Relaxed structures: P42/mmc PtS(110) on C2/c BiVO4(110)

2 cells of PtS(110) on 2 of BiVO4(110), with [1-10] along [001]; the film is strained by +4.0% and +3.3% in the plane and −6.3% along its normal. The learned potential PET-MAD placed the film on the substrate, for up to three pairs of terminations. DFT then relaxed up to 6 Å on each side of the interface, with the rest of the substrate held and the rest of the film rigid, and the same atoms of each slab alone.

The interface (16 Bi, 64 O, 36 Pt, 36 S and 16 V atoms), relaxed in r2SCAN+rVV10:
168
Lattice="5.1104 0 0 0.0016 12.6461 0 0 0 51.84" pbc="T T F"
O 2.999 3.998 6.781
O 0.445 10.321 6.781
Bi 1.324 2.122 7.015
Bi 3.88 8.445 7.015
O 4.467 6.286 7.194
O 1.913 12.609 7.194
O 4.568 1.022 7.658
O 2.014 7.345 7.658
V 3.949 4.812 7.857
V 1.394 11.135 7.857
O 0.271 3.776 8.152
O 2.827 10.099 8.152
O 2.407 2.218 8.866
O 4.963 8.541 8.866
V 3.817 1.169 9.157
V 1.262 7.492 9.157
O 3.133 5.037 9.396
O 0.578 11.36 9.396
O 0.594 6.094 9.924
O 3.15 12.417 9.924
O 5.006 1.76 10.192
O 2.451 8.083 10.192
Bi 1.328 3.891 10.252
Bi 3.884 10.214 10.252
Bi 1.304 0.146 11.502
Bi 3.86 6.469 11.502
O 2.586 2.226 11.617
O 0.032 8.549 11.617
O 4.549 4.168 11.845
O 1.995 10.491 11.845
O 1.994 5.145 12.277
O 4.55 11.468 12.277
V 3.836 2.811 12.634
V 1.282 9.134 12.634
O 0.003 1.681 12.925
O 2.559 8.004 12.925
O 2.558 0.281 13.522
O 0.004 6.604 13.522
V 1.281 5.473 13.812
V 3.837 11.796 13.812
O 3.123 3.14 14.169
O 0.569 9.463 14.169
O 0.568 4.116 14.602
O 3.124 10.439 14.602
O 2.558 6.018 14.845
O 0.004 12.341 14.845
Bi 1.28 1.78 14.976
Bi 3.836 8.103 14.976
Bi 3.835 4.433 16.151
Bi 1.281 10.756 16.151
O 2.557 0.195 16.282
O 0.003 6.518 16.282
O 4.548 2.097 16.525
O 1.993 8.42 16.525
O 1.992 3.074 16.957
O 4.548 9.397 16.957
V 3.834 0.74 17.314
V 1.28 7.063 17.314
O 2.557 5.932 17.605
O 0.003 12.255 17.605
O 0.002 4.533 18.201
O 2.558 10.856 18.201
V 1.279 3.402 18.492
V 3.835 9.725 18.492
O 3.121 1.069 18.849
O 0.567 7.392 18.849
O 3.158 8.33 19.219
O 0.583 2.041 19.253
O 2.516 3.981 19.538
O 0.001 10.275 19.528
Bi 1.248 12.37 19.623
Bi 3.84 6.048 19.666
Bi 1.31 8.681 20.8
Bi 3.68 2.359 20.86
O 2.655 10.728 20.866
O 4.552 0.027 21.214
O 0.034 4.494 21.237
O 2.003 6.401 21.159
O 4.628 7.436 21.585
O 1.862 1.223 21.694
V 3.903 11.238 21.924
V 1.326 5.136 22.134
O 2.576 3.949 22.306
O 0.162 10.165 22.312
O 2.578 8.777 22.929
O 4.518 2.127 22.957
V 0.931 1.339 23.153
V 3.915 7.652 23.151
O 3.126 11.514 23.375
O 3.278 6.174 23.604
O 0.687 5.374 23.762
O 0.662 12.46 23.991
Bi 3.824 4.069 24.247
Bi 1.434 10.261 24.198
O 1.639 2.489 24.25
O 0.001 8.136 24.29
Pt 1.189 6.79 25.366
Pt 1.805 0.848 25.455
S 2.561 5.371 26.449
S 2.492 8.361 26.426
S 2.711 11.685 26.587
S 3.011 2.248 26.708
Pt 3.911 6.868 27.595
Pt 1.522 3.738 27.694
Pt 1.429 10.016 27.67
Pt 4.058 0.547 27.819
S 0.12 5.295 28.78
S 0.13 8.41 28.786
S 0.26 2.134 28.882
S 0.198 11.568 28.878
Pt 1.476 0.513 30.015
Pt 4.016 3.693 29.977
Pt 1.426 6.844 29.961
Pt 4.008 9.991 29.985
S 2.731 2.095 31.134
S 2.733 5.257 31.138
S 2.731 8.418 31.134
S 2.734 11.58 31.138
Pt 4.008 0.515 32.289
Pt 1.454 3.677 32.289
Pt 4.009 6.838 32.289
Pt 1.455 10 32.289
S 0.175 2.095 33.438
S 0.178 5.257 33.442
S 0.176 8.418 33.438
S 0.179 11.58 33.442
Pt 1.453 0.515 34.593
Pt 4.01 3.677 34.593
Pt 1.454 6.838 34.593
Pt 4.01 10 34.593
S 2.731 2.095 35.742
S 2.733 5.257 35.746
S 2.731 8.418 35.742
S 2.734 11.58 35.746
Pt 4.008 0.515 36.898
Pt 1.454 3.677 36.897
Pt 4.009 6.838 36.898
Pt 1.455 10 36.897
S 0.175 2.095 38.047
S 0.176 8.418 38.047
S 0.178 5.257 38.05
S 0.179 11.58 38.05
Pt 1.453 0.515 39.202
Pt 4.01 3.677 39.201
Pt 1.454 6.838 39.202
Pt 4.01 10 39.201
S 2.731 2.095 40.351
S 2.733 5.257 40.355
S 2.731 8.418 40.351
S 2.734 11.58 40.355
Pt 4.014 0.505 41.494
Pt 1.465 3.671 41.504
Pt 4.015 6.828 41.494
Pt 1.466 9.994 41.504
S 0.24 2.038 42.633
S 0.241 8.361 42.633
S 0.138 5.25 42.653
S 0.138 11.573 42.653
Pt 3.953 3.602 43.761
Pt 3.953 9.925 43.761
Pt 1.546 0.38 43.865
Pt 1.547 6.703 43.865
Pt 1.17 3.158 44.908
Pt 1.171 9.481 44.908
S 2.966 1.853 45.034
S 2.967 8.176 45.034
S 2.504 4.964 45.052
S 2.505 11.287 45.052

The strained slab of P42/mmc PtS(110) alone (36 Pt and 36 S atoms), relaxed in r2SCAN+rVV10:
72
Lattice="5.1104 0 0 0.0016 12.6461 0 0 0 32" pbc="T T F"
S 2.507 1.771 6.668
S 2.944 5.005 6.688
S 2.508 8.094 6.668
S 2.945 11.328 6.688
Pt 1.165 6.321 6.908
Pt 1.166 12.643 6.909
Pt 1.59 3.506 7.876
Pt 1.591 9.829 7.876
Pt 3.927 0.427 7.971
Pt 3.928 6.75 7.971
S 0.123 2.065 9.073
S 0.237 5.177 9.103
S 0.124 8.388 9.073
S 0.237 11.499 9.103
Pt 1.446 0.491 10.249
Pt 4.005 3.643 10.223
Pt 1.448 6.814 10.249
Pt 4.006 9.966 10.224
S 2.724 2.075 11.391
S 2.727 5.238 11.395
S 2.725 8.398 11.391
S 2.727 11.561 11.395
Pt 4.002 0.496 12.546
Pt 1.448 3.657 12.546
Pt 4.003 6.819 12.546
Pt 1.449 9.98 12.546
S 0.169 2.075 13.695
S 0.171 5.238 13.699
S 0.17 8.398 13.695
S 0.172 11.561 13.699
Pt 4.003 3.657 14.85
Pt 4.004 9.98 14.85
Pt 1.447 0.496 14.85
Pt 1.447 6.819 14.85
S 2.724 2.075 15.999
S 2.727 5.238 16.003
S 2.725 8.398 15.999
S 2.727 11.561 16.003
Pt 4.002 0.496 17.154
Pt 1.448 3.657 17.154
Pt 4.003 6.819 17.154
Pt 1.449 9.98 17.154
S 0.169 2.075 18.304
S 0.171 5.238 18.307
S 0.17 8.398 18.304
S 0.172 11.561 18.307
Pt 1.447 0.496 19.459
Pt 4.003 3.657 19.458
Pt 1.447 6.819 19.459
Pt 4.004 9.98 19.458
S 2.724 2.075 20.608
S 2.727 5.238 20.611
S 2.725 8.398 20.608
S 2.727 11.561 20.611
Pt 4.008 0.486 21.751
Pt 1.458 3.651 21.761
Pt 4.008 6.809 21.751
Pt 1.459 9.974 21.761
S 0.234 2.018 22.89
S 0.131 5.23 22.91
S 0.235 8.341 22.89
S 0.132 11.553 22.91
Pt 3.946 3.583 24.018
Pt 3.947 9.906 24.018
Pt 1.539 0.361 24.122
Pt 1.54 6.684 24.122
Pt 1.163 3.139 25.165
Pt 1.164 9.462 25.165
S 2.959 1.834 25.291
S 2.498 4.944 25.309
S 2.96 8.157 25.291
S 2.498 11.267 25.309
